Relaxed point defects in NbTa2C3 (I4/mmm)

Each is one defect in a periodic cell, named by the atoms that it adds and removes. Nearby atoms may have rearranged, and its site needn't be the most stable one. Unless it was free, the lattice is the bulk crystal's, which may come from another functional.

One interstitial H atom (C27HNb9Ta18), relaxed in r2SCAN with the lattice free:
55
Lattice="-9.4938 0 -0.0106 -4.7394 -4.7539 6.7109 -4.7394 4.7539 6.7109" pbc="T T T"
C -9.458 0.011 2.227
C -6.328 0.011 2.262
C -3.139 0.011 2.253
H -10.386 0.011 2.869
C -11.058 -1.563 4.435
C -7.896 -1.58 4.447
C -4.727 -1.571 4.444
C -11.058 1.585 4.435
C -7.896 1.603 4.447
C -4.727 1.594 4.444
Ta -12.644 -3.17 4.523
Ta -9.501 -3.16 4.511
Ta -6.324 -3.131 4.508
Ta -12.653 0.011 4.486
Ta -6.31 0.011 4.526
Ta -12.644 3.192 4.523
Ta -9.501 3.183 4.511
Ta -6.324 3.153 4.508
Ta -9.399 0.011 4.626
Nb -11.051 -4.743 6.703
Nb -7.904 -4.743 6.715
C -12.651 -3.161 6.705
C -9.483 -3.161 6.703
C -6.315 -3.16 6.697
Nb -14.227 -1.567 6.697
Nb -11.082 -1.596 6.709
Nb -7.897 -1.587 6.703
C -12.639 0.011 6.693
C -9.49 0.011 6.733
C -6.317 0.011 6.704
Nb -14.227 1.59 6.697
Nb -11.082 1.618 6.709
Nb -7.897 1.61 6.703
C -12.651 3.184 6.705
C -9.483 3.183 6.703
C -6.315 3.182 6.697
Ta -9.506 -3.175 8.899
Ta -12.614 -3.149 8.892
Ta -6.375 -3.016 8.871
Ta -12.673 0.011 8.905
Ta -9.447 0.011 8.911
Ta -6.304 0.011 8.892
Ta -6.375 3.038 8.871
Ta -12.614 3.172 8.892
Ta -9.506 3.198 8.899
C -14.218 -1.568 8.963
C -11.063 -1.561 8.97
C -7.918 -1.562 8.975
C -14.218 1.59 8.963
C -11.063 1.583 8.97
C -7.918 1.584 8.975
C -15.804 0.011 11.151
C -12.633 0.011 11.154
C -9.49 0.011 11.163
Nb -18.953 0.011 13.386
